Relaxed structures: Pb2OPo

In Pb2OPo, a fraction x of the Pb atoms was replaced by Ca. Every composition used one cell of 16 atoms with 8 of these sites, and the atoms and the lattice relaxed.

Pb2OPo (P4/nmm), relaxed in HSE06 (VASP):
{"group": "P4/nmm", "origin": 2, "cell": {"a": 4.792, "c": 9.762}, "sites": [["O", "2c", 0.25, 0.25, 0.9117], ["Pb", "2a", 0.25, 0.75, 0], ["Pb", "2c", 0.25, 0.25, 0.681], ["Po", "2c", 0.25, 0.25, 0.2927]]}

Pb2OPo (P4/nmm), relaxed in PBEsol (VASP):
{"group": "P4/nmm", "origin": 2, "cell": {"a": 4.739, "c": 9.577}, "sites": [["O", "2c", 0.25, 0.25, 0.9111], ["Pb", "2a", 0.25, 0.75, 0], ["Pb", "2c", 0.25, 0.25, 0.6719], ["Po", "2c", 0.25, 0.25, 0.298]]}

CaPb3O2Po2 (Imma), relaxed in PBEsol (VASP):
{"group": "Imma", "cell": {"a": 6.701, "b": 6.716, "c": 18.728}, "sites": [["Ca", "4e", 0, 0.25, 0.6642], ["O", "4e", 0, 0.25, 0.0426], ["O", "4e", 0, 0.25, 0.549], ["Pb", "4e", 0, 0.25, 0.1655], ["Pb", "8f", 0.2468, 0, 0.5], ["Po", "4e", 0, 0.25, 0.3507], ["Po", "4e", 0, 0.25, 0.8436]]}

CaPb3O2Po2 (Imma), relaxed in r2SCAN (VASP):
{"group": "Imma", "cell": {"a": 6.768, "b": 6.785, "c": 19.027}, "sites": [["Ca", "4e", 0, 0.25, 0.1631], ["O", "4e", 0, 0.25, 0.048], ["O", "4e", 0, 0.25, 0.5421], ["Pb", "4e", 0, 0.25, 0.6626], ["Pb", "8f", 0.2461, 0, 0], ["Po", "4e", 0, 0.25, 0.3418], ["Po", "4e", 0, 0.25, 0.8507]]}

CaPbOPo (P4/nmm), relaxed in HSE06 (VASP):
{"group": "P4/nmm", "origin": 2, "cell": {"a": 4.777, "c": 9.278}, "sites": [["Ca", "2c", 0.25, 0.25, 0.6724], ["O", "2c", 0.25, 0.25, 0.9075], ["Pb", "2a", 0.25, 0.75, 0], ["Po", "2c", 0.25, 0.25, 0.3144]]}

CaPbOPo (P4/nmm), relaxed in PBEsol (VASP):
{"group": "P4/nmm", "origin": 2, "cell": {"a": 4.734, "c": 9.182}, "sites": [["Ca", "2c", 0.25, 0.25, 0.3304], ["O", "2c", 0.25, 0.25, 0.0952], ["Pb", "2a", 0.25, 0.75, 0], ["Po", "2c", 0.25, 0.25, 0.6882]]}

CaPbOPo (P4/nmm), relaxed in r2SCAN (VASP):
{"group": "P4/nmm", "origin": 2, "cell": {"a": 4.774, "c": 9.321}, "sites": [["Ca", "2c", 0.25, 0.25, 0.6717], ["O", "2c", 0.25, 0.25, 0.9067], ["Pb", "2a", 0.25, 0.75, 0], ["Po", "2c", 0.25, 0.25, 0.3151]]}

Ca7PbO4Po4 (I-42m), relaxed in PBEsol (VASP):
{"group": "I-42m", "cell": {"a": 6.482, "c": 18.186}, "sites": [["Ca", "2a", 0, 0, 0], ["Ca", "4c", 0, 0.5, 0], ["Ca", "8i", 0.2465, 0.2465, 0.161], ["O", "8i", 0.2365, 0.2365, 0.0403], ["Pb", "2b", 0, 0, 0.5], ["Po", "8i", 0.2459, 0.2459, 0.3429]]}

Ca7PbO4Po4 (I-42m), relaxed in r2SCAN (VASP):
{"group": "I-42m", "cell": {"a": 6.539, "c": 18.442}, "sites": [["Ca", "2a", 0, 0, 0], ["Ca", "4c", 0, 0.5, 0], ["Ca", "8i", 0.2467, 0.2467, 0.1606], ["O", "8i", 0.2373, 0.2373, 0.04], ["Pb", "2b", 0, 0, 0.5], ["Po", "8i", 0.2465, 0.2465, 0.3424]]}

Ca2OPo (P4/nmm), relaxed in HSE06 (VASP):
{"group": "P4/nmm", "origin": 2, "cell": {"a": 4.569, "c": 9.198}, "sites": [["Ca", "2a", 0.25, 0.75, 0], ["Ca", "2c", 0.25, 0.25, 0.6817], ["O", "2c", 0.25, 0.25, 0.9254], ["Po", "2c", 0.25, 0.25, 0.3164]]}
